Relaxed structures from a DFT study of Co on W's site at the top of the slip by 1/2[11-1] on (112) in W (Im-3m)

They can include metastable forms and reference structures, such as a clean host or a free molecule. Learned potentials proposed many of the starting structures, and made any amorphous part.

A guest at one site (CoW101, net moment 2.5 μB), relaxed in r2SCAN with the slip held:
102
Lattice="0 -8.9631 0 8.2331 4.4815 0 0.6495 -2.2408 22.1807" pbc="T T T"
Co 0.916 -6.723 0.546
W 3.652 -6.723 0.547
W 0.915 -2.241 0.548
W 3.661 -2.241 0.546
W 6.41 -2.241 0.549
W 6.402 2.241 0.55
W 1.824 -4.485 1.834
W 4.566 -4.484 1.839
W 7.331 -4.462 1.827
W 1.825 0.003 1.834
W 4.567 0.003 1.839
W 7.331 -0.02 1.827
W 2.728 -6.723 3.107
W 2.745 -2.241 3.13
W 5.491 -2.241 3.127
W 8.237 -2.241 3.124
W 5.498 2.241 3.124
W 8.233 2.241 3.129
W 0.915 -8.961 4.419
W 0.915 -4.484 4.419
W 3.659 -4.483 4.422
W 6.403 -4.482 4.423
W 3.659 0.001 4.422
W 6.404 0.001 4.423
W 1.831 -6.723 5.717
W 4.57 -6.722 5.709
W 1.83 -2.241 5.715
W 4.576 -2.241 5.715
W 7.32 -2.241 5.714
W 7.318 2.241 5.716
W 2.744 -4.482 6.996
W 5.488 -4.48 6.998
W 8.234 -4.481 6.996
W 2.744 0 6.996
W 5.488 -0.002 6.997
W 8.234 -0.001 6.996
W 0.916 -6.723 8.296
W 3.661 -6.722 8.295
W 0.914 -2.241 8.297
W 3.656 -2.241 8.296
W 6.404 -2.241 8.297
W 6.404 2.241 8.295
W 1.829 -8.962 9.587
W 1.83 -4.481 9.586
W 4.573 -4.48 9.586
W 7.319 -4.483 9.588
W 4.576 -0.002 9.587
W 7.317 0.001 9.586
W 1.562 -6.722 11.098
W 4.309 -6.721 11.096
W 1.564 -2.242 11.098
W 4.309 -2.242 11.096
W 7.053 -2.239 11.097
W 7.056 2.239 11.097
W 2.48 -8.963 12.389
W 2.479 -4.482 12.388
W 5.225 -4.482 12.387
W 7.967 -4.481 12.388
W 5.222 0 12.39
W 7.967 0 12.389
W 0.649 -6.722 13.689
W 3.394 -6.721 13.688
W 6.138 -6.723 13.689
W 0.65 -2.24 13.689
W 3.395 -2.243 13.687
W 6.137 -2.24 13.689
W 1.565 -8.963 14.97
W 1.564 -4.482 14.97
W 4.308 -4.482 14.971
W 7.053 -4.481 14.971
W 4.308 0 14.97
W 7.054 0 14.97
W 2.478 -6.722 16.266
W 5.224 -6.724 16.265
W 2.479 -2.241 16.267
W 5.224 -2.239 16.265
W 7.968 -2.241 16.265
W 7.968 2.241 16.266
W 0.648 -8.963 17.561
W 3.393 -8.963 17.56
W 0.649 -4.481 17.561
W 3.394 -4.482 17.56
W 6.143 -4.482 17.567
W 6.137 0 17.561
W 1.564 -6.724 18.857
W 4.309 -6.722 18.853
W 7.052 -6.721 18.854
W 1.564 -2.239 18.857
W 4.309 -2.241 18.853
W 7.053 -2.242 18.855
W 2.48 -4.482 20.146
W 5.221 0 20.149
W 7.967 0 20.145
W 2.475 -8.963 20.153
W 5.214 -4.482 20.154
W 7.984 -4.481 20.169
W 0.655 -6.726 21.444
W 3.381 -6.743 21.449
W 6.146 -6.721 21.437
W 0.655 -2.236 21.442
W 3.38 -2.221 21.45
W 6.146 -2.243 21.437

A guest at one site (CoW101, net moment 2 μB), relaxed in r2SCAN with the slip held:
102
Lattice="0 -8.9631 0 8.2331 4.4815 0 0.6495 -2.2408 22.1807" pbc="T T T"
W 0.915 -6.722 0.554
W 3.659 -6.721 0.553
W 0.915 -2.242 0.553
W 3.66 -2.242 0.553
W 6.402 -2.24 0.553
W 6.403 2.24 0.554
W 1.83 -4.481 1.85
W 1.83 -0.001 1.847
W 4.573 0 1.849
W 7.319 0 1.85
W 4.574 -4.481 1.851
W 7.318 -4.482 1.851
W 2.744 -6.721 3.147
W 2.743 -2.242 3.146
W 5.49 -2.239 3.146
W 8.233 -2.24 3.144
W 5.49 2.239 3.146
W 8.232 2.239 3.144
W 0.912 -8.963 4.441
W 0.916 -4.481 4.447
W 3.662 -4.481 4.443
W 6.403 -4.481 4.445
W 3.66 -0.001 4.434
W 6.403 0 4.442
W 1.831 -6.72 5.737
W 4.573 -6.724 5.739
W 1.831 -2.244 5.737
W 4.572 -2.239 5.739
W 7.319 -2.236 5.74
W 7.318 2.236 5.74
W 2.752 -4.482 7.034
W 5.495 -4.481 7.027
W 8.247 -4.482 7.008
W 2.733 0.001 7.025
W 5.473 0 7.025
W 8.233 -0.001 7.026
W 0.925 -6.718 8.327
W 3.642 -6.737 8.334
W 0.925 -2.244 8.326
W 3.641 -2.226 8.333
W 6.41 -2.234 8.317
W 6.411 2.234 8.317
Co 1.787 -8.962 9.426
W 1.872 -4.483 9.62
W 4.652 -4.482 9.615
W 7.422 -4.48 9.599
W 4.468 0 9.601
W 7.243 -0.001 9.604
W 1.558 -6.832 11.019
W 1.56 -2.133 11.017
W 4.309 -6.7 11.109
W 4.315 -2.263 11.109
W 7.057 -2.282 11.09
W 7.053 2.283 11.09
W 2.479 -8.964 12.324
W 7.995 0 12.346
W 2.47 -4.481 12.366
W 5.213 -4.481 12.404
W 7.955 -4.481 12.421
W 5.229 -0.001 12.359
W 0.654 -6.726 13.658
W 3.388 -6.729 13.67
W 6.14 -6.729 13.682
W 0.654 -2.238 13.657
W 3.389 -2.234 13.669
W 6.139 -2.233 13.683
W 1.566 -4.481 14.945
W 4.302 0.001 14.946
W 7.058 0 14.947
W 1.565 -8.963 14.955
W 4.307 -4.482 14.96
W 7.054 -4.482 14.968
W 2.478 -6.721 16.249
W 2.478 -2.242 16.247
W 5.223 -6.723 16.252
W 5.223 -2.24 16.251
W 7.97 -2.239 16.253
W 7.97 2.238 16.253
W 0.651 -8.963 17.546
W 3.395 -8.963 17.546
W 0.65 -4.482 17.545
W 3.392 -4.482 17.547
W 6.139 0 17.545
W 6.137 -4.482 17.551
W 1.564 -6.723 18.843
W 4.308 -6.723 18.844
W 7.054 -6.722 18.844
W 1.564 -2.24 18.844
W 4.308 -2.24 18.843
W 7.053 -2.241 18.844
W 2.479 -8.963 20.14
W 2.478 -4.481 20.14
W 5.223 -4.482 20.141
W 7.969 -4.482 20.141
W 5.224 0 20.14
W 7.969 0.001 20.139
W 0.649 -6.722 21.437
W 3.394 -6.723 21.437
W 6.139 -6.723 21.436
W 0.65 -2.241 21.436
W 3.393 -2.24 21.438
W 6.138 -2.24 21.438

A guest at one site (CoW101, net moment 1.9 μB), relaxed in r2SCAN with the slip held:
102
Lattice="0 -8.9631 0 8.2331 4.4815 0 0.6495 -2.2408 22.1807" pbc="T T T"
W 0.917 -6.723 0.553
W 3.658 -6.722 0.552
W 0.914 -2.241 0.553
W 3.659 -2.24 0.553
W 6.403 -2.241 0.552
W 6.405 2.241 0.553
W 1.829 -4.481 1.848
W 4.574 -4.484 1.847
W 7.319 -4.481 1.848
W 1.829 0 1.848
W 4.575 0.002 1.848
W 7.318 0 1.848
W 2.743 -6.722 3.144
W 2.745 -2.241 3.143
W 5.493 -2.241 3.148
W 8.231 -2.241 3.142
W 5.488 2.241 3.143
W 8.233 2.241 3.147
W 0.913 -8.962 4.44
W 0.913 -4.482 4.44
W 3.66 -4.479 4.434
W 6.404 -4.481 4.44
W 3.66 -0.002 4.435
W 6.404 -0.001 4.442
W 1.827 -6.722 5.728
W 4.573 -6.722 5.731
W 1.825 -2.241 5.736
W 4.569 -2.241 5.736
W 7.311 2.241 5.732
W 7.339 -2.241 5.75
W 2.735 -4.499 7.006
W 5.492 -4.477 7.011
W 8.239 -4.469 7.031
W 2.735 0.018 7.006
W 5.492 -0.004 7.011
W 8.239 -0.013 7.032
Co 0.95 -6.724 8.273
W 3.629 -6.721 8.302
W 0.912 -2.241 8.307
W 3.653 -2.241 8.312
W 6.416 -2.24 8.309
W 6.394 2.241 8.317
W 1.853 -8.945 9.575
W 1.853 -4.501 9.575
W 4.549 -4.471 9.592
W 7.322 -4.445 9.575
W 4.548 -0.008 9.591
W 7.318 -0.038 9.576
W 1.547 -6.723 11.029
W 4.309 -6.722 11.085
W 1.567 -2.24 11.088
W 4.321 -2.239 11.104
W 7.029 -2.241 11.123
W 7.08 2.239 11.073
W 2.475 -8.958 12.359
W 2.476 -4.487 12.357
W 5.224 -4.488 12.387
W 7.97 -4.482 12.381
W 5.224 0.007 12.387
W 7.971 0 12.382
W 0.652 -6.722 13.672
W 3.387 -6.722 13.665
W 6.141 -6.722 13.672
W 0.653 -2.241 13.675
W 3.393 -2.241 13.679
W 6.137 -2.241 13.689
W 1.564 -8.962 14.956
W 1.564 -4.483 14.958
W 4.307 -4.482 14.958
W 7.055 -4.483 14.961
W 4.307 0.001 14.957
W 7.054 0.001 14.962
W 2.479 -6.722 16.251
W 5.222 -6.722 16.252
W 2.48 -2.241 16.253
W 5.224 -2.242 16.257
W 7.969 -2.241 16.255
W 7.967 2.241 16.254
W 0.65 -8.963 17.549
W 0.65 -4.482 17.549
W 3.394 -8.963 17.55
W 3.393 -4.482 17.551
W 6.138 -4.482 17.55
W 6.137 0.001 17.551
W 1.564 -6.722 18.846
W 4.308 -6.722 18.846
W 7.053 -6.723 18.845
W 1.564 -2.241 18.845
W 4.309 -2.241 18.847
W 7.054 -2.24 18.846
W 2.478 -8.963 20.142
W 2.479 -4.482 20.142
W 5.224 -4.482 20.141
W 7.968 -4.482 20.142
W 5.224 0 20.143
W 7.968 0.001 20.142
W 0.649 -6.722 21.438
W 3.394 -6.722 21.437
W 6.139 -6.722 21.438
W 0.65 -2.241 21.437
W 3.394 -2.242 21.437
W 6.137 -2.24 21.438

A guest at one site (CoW101, net moment 2.2 μB), relaxed in r2SCAN with the slip held:
102
Lattice="0 -8.9631 0 8.2331 4.4815 0 0.6495 -2.2408 22.1807" pbc="T T T"
W 0.915 -6.722 0.553
W 3.659 -6.722 0.554
W 0.915 -2.241 0.553
W 3.658 -2.241 0.554
W 6.404 -2.239 0.554
W 6.404 2.239 0.553
W 1.828 -4.482 1.849
W 4.574 -4.482 1.848
W 1.83 0 1.847
W 4.573 0 1.847
W 7.317 0 1.847
W 7.322 -4.481 1.853
W 2.744 -6.725 3.144
W 2.744 -2.238 3.143
W 5.489 -2.241 3.14
W 8.233 -2.242 3.143
W 5.49 2.241 3.14
W 8.233 2.242 3.142
W 0.912 -4.481 4.432
W 3.659 -4.482 4.434
W 6.395 -4.482 4.443
W 3.658 0 4.443
W 6.403 0 4.437
W 0.929 -8.963 4.456
W 1.837 -6.726 5.735
W 4.563 -6.744 5.734
W 1.837 -2.236 5.735
W 4.563 -2.22 5.734
W 7.323 -2.245 5.728
W 7.322 2.245 5.728
W 2.747 -4.482 7.002
W 5.484 -4.481 7.009
W 8.242 -4.481 7.005
Co 2.736 0 6.992
W 5.484 0 7.005
W 8.239 0 7.01
W 0.927 -6.741 8.282
W 3.653 -6.74 8.296
W 0.928 -2.222 8.284
W 3.652 -2.223 8.294
W 6.398 -2.239 8.303
W 6.397 2.239 8.303
W 1.837 -8.962 9.56
W 1.852 -4.482 9.584
W 4.566 -4.481 9.592
W 7.323 -4.481 9.59
W 4.542 -0.002 9.561
W 7.323 0 9.582
W 1.557 -6.741 11.08
W 4.317 -6.722 11.086
W 1.556 -2.223 11.082
W 4.32 -2.241 11.087
W 7.051 -2.243 11.098
W 7.051 2.244 11.096
W 2.477 -8.964 12.372
W 2.481 -4.482 12.369
W 5.226 -4.481 12.388
W 7.967 -4.481 12.391
W 5.219 0.001 12.375
W 7.969 0 12.377
W 0.651 -6.722 13.68
W 3.392 -6.723 13.675
W 6.138 -6.723 13.683
W 0.651 -2.241 13.68
W 3.393 -2.24 13.675
W 6.138 -2.24 13.683
W 1.565 -8.963 14.962
W 1.565 -4.481 14.959
W 4.308 -4.481 14.962
W 7.054 -4.482 14.964
W 4.307 0 14.961
W 7.053 0 14.959
W 2.479 -6.722 16.256
W 5.223 -6.723 16.256
W 2.479 -2.241 16.257
W 5.223 -2.24 16.256
W 7.968 -2.241 16.258
W 7.969 2.24 16.258
W 0.65 -8.963 17.552
W 3.394 -8.963 17.552
W 0.65 -4.482 17.551
W 3.394 -4.482 17.552
W 6.137 -4.482 17.553
W 6.138 0.001 17.552
W 1.565 -6.722 18.848
W 4.308 -6.722 18.849
W 7.053 -6.722 18.847
W 1.564 -2.241 18.848
W 4.308 -2.241 18.849
W 7.053 -2.241 18.848
W 2.479 -8.963 20.144
W 2.479 -4.481 20.143
W 5.224 -4.483 20.143
W 7.968 -4.481 20.144
W 5.224 0.001 20.143
W 7.968 0 20.144
W 0.65 -6.722 21.439
W 3.394 -6.722 21.44
W 6.138 -6.722 21.44
W 0.649 -2.241 21.44
W 3.395 -2.24 21.439
W 6.137 -2.241 21.44

A guest at one site (CoW101, net moment 2.5 μB), relaxed in r2SCAN with the slip held:
102
Lattice="0 -8.9631 0 8.2331 4.4815 0 0.6495 -2.2408 22.1807" pbc="T T T"
W 0.91 -6.719 0.54
W 3.652 -6.72 0.545
W 0.908 -2.245 0.541
W 3.651 -2.243 0.545
W 6.417 -2.22 0.534
W 6.417 2.221 0.534
W 1.814 -4.482 1.813
W 4.585 -4.481 1.829
W 7.318 -4.481 1.835
W 1.83 0 1.837
W 4.576 0 1.833
W 7.322 0 1.829
W 2.745 -6.72 3.128
W 2.745 -2.243 3.128
W 5.488 -2.242 3.129
W 8.234 -2.239 3.126
W 5.488 2.241 3.129
W 8.234 2.239 3.126
W 0.915 -8.963 4.42
W 0.915 -4.482 4.422
W 3.654 -4.481 4.415
W 6.404 -4.481 4.421
W 3.661 0 4.421
W 6.405 0 4.421
W 1.829 -6.722 5.717
W 4.574 -6.724 5.718
W 1.829 -2.241 5.717
W 4.574 -2.239 5.717
W 7.319 -2.241 5.717
W 7.319 2.241 5.717
W 2.745 -4.482 6.996
W 5.489 -4.482 6.997
W 8.233 -4.481 6.998
W 2.743 0 6.998
W 5.489 0 6.997
W 8.232 0 6.998
W 0.915 -6.723 8.298
W 3.66 -6.722 8.298
W 0.915 -2.24 8.298
W 3.658 -2.241 8.298
W 6.404 -2.242 8.3
W 6.403 2.242 8.3
W 1.831 -8.962 9.589
W 1.83 -4.482 9.589
W 4.57 -4.48 9.589
W 7.319 -4.481 9.589
W 4.574 -0.001 9.587
W 7.319 0 9.587
W 1.563 -6.722 11.102
W 4.309 -6.721 11.101
W 1.564 -2.241 11.099
W 4.312 -2.242 11.099
W 7.052 -2.24 11.099
W 7.052 2.24 11.1
W 2.479 -8.965 12.388
W 2.479 -4.48 12.389
W 5.225 -4.482 12.391
W 7.967 -4.482 12.39
W 5.223 0 12.39
W 7.967 0.001 12.39
W 0.65 -6.722 13.691
W 3.393 -6.722 13.691
W 6.139 -6.722 13.691
W 0.649 -2.241 13.691
W 3.393 -2.241 13.692
W 6.138 -2.24 13.692
W 1.564 -8.963 14.972
W 1.564 -4.481 14.971
W 4.309 -4.483 14.971
W 7.053 -4.481 14.971
W 4.309 0.002 14.971
W 7.053 0 14.971
W 2.477 -6.722 16.267
W 5.222 -6.722 16.268
W 2.479 -2.241 16.267
W 5.228 -2.241 16.273
W 7.967 -2.241 16.267
W 7.967 2.241 16.268
W 0.649 -8.962 17.562
W 3.395 -8.964 17.56
W 0.649 -4.483 17.563
W 3.395 -4.48 17.559
W 6.138 -4.48 17.56
W 6.138 -0.002 17.56
W 1.561 -6.722 18.859
W 4.307 -6.723 18.855
W 7.053 -6.722 18.852
W 1.564 -2.241 18.853
W 4.298 -2.241 18.859
W 7.069 -2.24 18.875
W 5.231 -4.48 20.143
W 7.974 -4.478 20.148
W 5.231 -0.002 20.143
W 7.973 -0.003 20.148
W 2.465 -8.943 20.155
W 2.466 -4.502 20.154
Co 0.649 -6.722 21.434
W 3.387 -6.722 21.434
W 6.136 -6.722 21.437
W 0.649 -2.241 21.434
W 3.396 -2.241 21.432
W 6.145 -2.241 21.435
